Relaxed structures: Cmcm Nb2B3(010) on R-3m BaSiF6(10-10)

5 cells of Nb2B3(010) on 1 of BaSiF6(10-10), with [10-2] along [0001]; the film is strained by +0.2% and −4.2% in the plane and +1.2% along its normal. The learned potential PET-MAD placed the film on the substrate, for up to three pairs of terminations. DFT then relaxed up to 6 Å on each side of the interface, with the rest of the substrate held and the rest of the film rigid, and the same atoms of each slab alone.

The interface (60 B, 9 Ba, 54 F, 40 Nb and 9 Si atoms), relaxed in r2SCAN+rVV10:
172
Lattice="6.9385 0 0 0 7.1311 0 0 0 53.76" pbc="T T F"
F 4.619 7.128 7.379
F 6.694 1.175 8.037
F 6.703 5.965 8.038
Si 5.69 0.002 8.672
Ba 2.178 0.002 8.853
F 4.68 1.203 9.4
F 4.688 5.926 9.402
F 0.153 3.567 9.502
F 2.195 2.389 10.038
F 2.198 4.743 10.037
F 6.655 0.005 10.117
Si 1.205 3.567 10.782
Ba 4.721 3.567 10.818
F 2.455 0 11.539
F 0.265 2.373 11.54
F 0.264 4.763 11.539
F 2.275 3.567 12.101
F 4.457 1.182 12.216
F 4.459 5.947 12.217
Si 3.466 0 12.912
Ba 6.924 0.003 12.879
F 2.47 1.187 13.594
F 4.782 3.566 13.596
F 2.47 5.944 13.594
F 4.469 0 14.28
F 6.782 2.378 14.281
F 6.782 4.753 14.281
Ba 2.313 3.566 14.967
Si 5.782 3.566 14.967
F 0.157 0 15.654
F 4.782 2.378 15.653
F 4.782 4.753 15.653
F 2.156 1.187 16.34
F 6.782 3.566 16.338
F 2.156 5.944 16.34
Si 1.156 0 17.026
Ba 4.626 0 17.026
F 0.157 1.187 17.711
F 2.47 3.566 17.713
F 0.157 5.944 17.711
F 2.156 0 18.397
F 4.469 2.378 18.399
F 4.469 4.753 18.399
Ba 0 3.566 19.084
Si 3.469 3.566 19.084
F 4.783 0 19.771
F 2.47 2.378 19.77
F 2.47 4.753 19.77
F 6.782 1.187 20.457
F 4.469 3.566 20.455
F 6.782 5.944 20.457
Si 5.785 7.121 21.138
Ba 2.319 0.008 21.152
F 4.795 1.17 21.847
F 4.784 5.93 21.797
F 0.121 3.663 21.929
F 2.121 2.443 22.42
F 6.793 7.108 22.503
F 2.136 4.826 22.615
Ba 4.614 3.553 23.238
Si 1.175 3.575 23.265
F 0.174 2.352 23.9
F 2.582 0.265 23.999
F 0.195 4.716 24.06
F 4.539 6.006 24.412
F 2.225 3.447 24.543
F 4.629 1.234 24.759
Ba 0.185 0.022 25.238
Si 3.623 7.109 25.299
F 2.611 5.905 25.846
F 2.77 1.064 26.304
F 4.762 6.851 26.561
Nb 2.582 1.252 28.685
Nb 6.763 2.692 28.719
Nb 4.004 4.076 28.733
Nb 1.195 5.478 28.727
Nb 5.397 6.945 28.701
B 3.29 6.229 29.434
B 0.521 0.524 29.468
B 4.679 1.944 29.455
B 1.918 3.372 29.463
B 6.067 4.807 29.49
B 1.906 6.942 30.346
B 6.078 1.245 30.363
B 3.295 2.655 30.358
B 0.52 4.085 30.385
B 4.683 5.523 30.36
Nb 3.993 0.527 31.297
Nb 1.214 1.948 31.318
Nb 5.375 3.377 31.317
Nb 2.605 4.801 31.313
Nb 6.772 6.23 31.326
B 6.072 1.239 32.23
B 3.298 2.663 32.228
B 0.523 4.089 32.234
B 4.683 5.516 32.229
B 1.914 6.942 32.226
B 0.525 0.525 33.139
B 4.683 1.948 33.137
B 1.913 3.378 33.139
B 6.071 4.802 33.14
B 3.3 6.231 33.132
Nb 2.605 1.238 34.047
Nb 6.768 2.664 34.047
Nb 3.993 4.091 34.047
Nb 1.217 5.517 34.047
Nb 5.38 6.943 34.047
B 0.522 0.524 34.962
B 4.685 1.95 34.962
B 1.91 3.377 34.962
B 6.073 4.803 34.962
B 3.298 6.229 34.962
B 6.073 1.237 35.932
B 3.298 2.663 35.932
B 0.522 4.089 35.932
B 4.685 5.515 35.932
B 1.91 6.942 35.932
Nb 3.991 0.523 36.677
Nb 1.216 1.95 36.677
Nb 5.379 3.376 36.677
Nb 2.604 4.802 36.677
Nb 6.767 6.228 36.677
Nb 6.073 1.236 38.544
Nb 3.297 2.663 38.544
Nb 0.522 4.089 38.544
Nb 4.685 5.515 38.544
Nb 1.91 6.941 38.544
B 3.992 0.523 39.292
B 1.216 1.949 39.292
B 5.38 3.375 39.292
B 2.604 4.802 39.292
B 6.767 6.228 39.292
B 2.605 1.238 40.26
B 6.768 2.664 40.26
B 3.992 4.09 40.26
B 1.217 5.516 40.26
B 5.38 6.942 40.26
Nb 0.524 0.525 41.175
Nb 4.687 1.951 41.175
Nb 1.911 3.378 41.175
Nb 6.075 4.804 41.175
Nb 3.299 6.23 41.175
B 2.604 1.237 42.066
B 6.767 2.663 42.066
B 3.992 4.089 42.066
B 1.216 5.516 42.066
B 5.379 6.942 42.066
B 3.991 0.524 42.969
B 1.216 1.95 42.969
B 5.379 3.376 42.969
B 2.603 4.802 42.969
B 6.766 6.229 42.969
Nb 6.074 1.238 43.86
Nb 3.298 2.664 43.86
Nb 0.523 4.09 43.86
Nb 4.686 5.516 43.86
Nb 1.911 6.942 43.86
B 3.991 0.522 44.784
B 1.216 1.948 44.784
B 5.379 3.375 44.784
B 2.604 4.801 44.784
B 6.767 6.227 44.784
B 2.604 1.233 45.733
B 6.767 2.659 45.733
B 3.991 4.086 45.733
B 1.216 5.512 45.733
B 5.379 6.938 45.733
Nb 0.522 0.521 46.451
Nb 4.686 1.948 46.451
Nb 1.91 3.374 46.451
Nb 6.073 4.8 46.451
Nb 3.298 6.226 46.451

The slab of R-3m BaSiF6(10-10) alone (9 Ba, 54 F and 9 Si atoms), relaxed in r2SCAN+rVV10:
72
Lattice="6.9385 0 0 0 7.1311 0 0 0 33.6" pbc="T T F"
F 4.619 7.128 7.153
F 6.694 1.175 7.811
F 6.703 5.965 7.813
Si 5.69 0.002 8.447
Ba 2.178 0.002 8.628
F 4.68 1.203 9.175
F 4.688 5.926 9.177
F 0.153 3.567 9.277
F 2.195 2.389 9.813
F 2.198 4.743 9.812
F 6.655 0.005 9.892
Si 1.205 3.567 10.557
Ba 4.721 3.567 10.592
F 2.455 0 11.314
F 0.265 2.373 11.315
F 0.264 4.763 11.314
F 2.275 3.567 11.875
F 4.457 1.182 11.991
F 4.459 5.947 11.992
Si 3.466 0 12.686
Ba 6.924 0.003 12.654
F 2.47 1.187 13.369
F 4.782 3.566 13.371
F 2.47 5.944 13.369
F 4.469 0 14.054
F 6.782 2.378 14.056
F 6.782 4.753 14.056
Ba 2.313 3.566 14.742
Si 5.782 3.566 14.742
F 0.157 0 15.429
F 4.782 2.378 15.427
F 4.782 4.753 15.427
F 2.156 1.187 16.115
F 6.782 3.566 16.113
F 2.156 5.944 16.115
Si 1.156 0 16.8
Ba 4.626 0 16.8
F 0.157 1.187 17.486
F 2.47 3.566 17.488
F 0.157 5.944 17.486
F 2.156 0 18.172
F 4.469 2.378 18.173
F 4.469 4.753 18.173
Ba 0 3.566 18.859
Si 3.469 3.566 18.859
F 4.783 0 19.546
F 2.47 2.378 19.545
F 2.47 4.753 19.545
F 6.782 1.187 20.232
F 4.469 3.566 20.23
F 6.782 5.944 20.232
Ba 2.323 0.003 20.928
Si 5.785 7.13 20.911
F 4.793 1.181 21.606
F 4.788 5.947 21.594
F 0.042 3.571 21.705
F 2.05 2.386 22.241
F 6.795 0.003 22.279
F 2.048 4.776 22.286
Si 1.113 3.565 23.022
Ba 4.533 3.568 22.984
F 2.598 0.018 23.657
F 0.123 2.376 23.747
F 0.128 4.736 23.779
F 2.17 3.56 24.299
F 4.567 5.952 24.337
F 4.576 1.215 24.381
Ba 0.139 -0.001 24.946
Si 3.566 0.008 25.099
F 2.56 5.946 25.692
F 2.559 1.168 25.752
F 4.633 7.119 26.392

The strained slab of Cmcm Nb2B3(010) alone (60 B and 40 Nb atoms), relaxed in r2SCAN+rVV10:
100
Lattice="6.9385 0 0 0 7.1311 0 0 0 30.72" pbc="T T F"
Nb 2.619 1.24 6.471
Nb 6.782 2.667 6.471
Nb 4.007 4.093 6.471
Nb 1.232 5.519 6.471
Nb 5.395 6.945 6.471
B 0.538 0.527 7.206
B 4.701 1.953 7.206
B 1.925 3.38 7.206
B 6.089 4.806 7.206
B 3.313 6.232 7.206
B 6.088 1.24 8.108
B 3.313 2.667 8.108
B 0.538 4.093 8.108
B 4.701 5.519 8.108
B 1.925 6.945 8.108
Nb 4.007 0.527 9.064
Nb 1.232 1.953 9.064
Nb 5.395 3.38 9.064
Nb 2.619 4.806 9.064
Nb 6.782 6.232 9.064
B 6.088 1.24 9.979
B 3.313 2.667 9.979
B 0.538 4.093 9.979
B 4.701 5.519 9.979
B 1.925 6.945 9.979
B 0.538 0.527 10.885
B 4.701 1.953 10.885
B 1.925 3.38 10.885
B 6.088 4.806 10.885
B 3.313 6.232 10.885
Nb 2.619 1.24 11.796
Nb 6.783 2.667 11.796
Nb 4.007 4.093 11.796
Nb 1.232 5.519 11.796
Nb 5.395 6.945 11.796
B 0.537 0.527 12.712
B 4.7 1.953 12.712
B 1.924 3.379 12.712
B 6.088 4.805 12.712
B 3.312 6.231 12.712
B 6.087 1.239 13.681
B 3.312 2.665 13.681
B 0.537 4.091 13.681
B 4.7 5.518 13.681
B 1.924 6.944 13.681
Nb 4.006 0.526 14.426
Nb 1.23 1.952 14.426
Nb 5.394 3.378 14.426
Nb 2.618 4.804 14.426
Nb 6.781 6.231 14.426
Nb 6.087 1.239 16.294
Nb 3.312 2.665 16.294
Nb 0.536 4.091 16.294
Nb 4.699 5.517 16.294
Nb 1.924 6.944 16.294
B 4.006 0.525 17.041
B 1.231 1.951 17.041
B 5.394 3.378 17.041
B 2.619 4.804 17.041
B 6.782 6.23 17.041
B 2.619 1.24 18.009
B 6.782 2.666 18.009
B 4.007 4.092 18.009
B 1.231 5.519 18.009
B 5.394 6.945 18.009
Nb 0.538 0.527 18.924
Nb 4.701 1.954 18.924
Nb 1.926 3.38 18.924
Nb 6.089 4.806 18.924
Nb 3.314 6.232 18.924
B 2.618 1.239 19.815
B 6.781 2.666 19.815
B 4.006 4.092 19.815
B 1.231 5.518 19.815
B 5.394 6.944 19.815
B 4.005 0.526 20.719
B 1.23 1.952 20.719
B 5.393 3.378 20.719
B 2.618 4.805 20.719
B 6.781 6.231 20.719
Nb 6.088 1.24 21.609
Nb 3.313 2.666 21.609
Nb 0.537 4.092 21.609
Nb 4.7 5.519 21.609
Nb 1.925 6.945 21.609
B 4.006 0.524 22.533
B 1.23 1.951 22.533
B 5.393 3.377 22.533
B 2.618 4.803 22.533
B 6.781 6.229 22.533
B 2.618 1.236 23.483
B 6.781 2.662 23.483
B 4.006 4.088 23.483
B 1.23 5.514 23.483
B 5.394 6.94 23.483
Nb 0.537 0.524 24.2
Nb 4.7 1.95 24.2
Nb 1.925 3.376 24.2
Nb 6.088 4.803 24.2
Nb 3.312 6.229 24.2
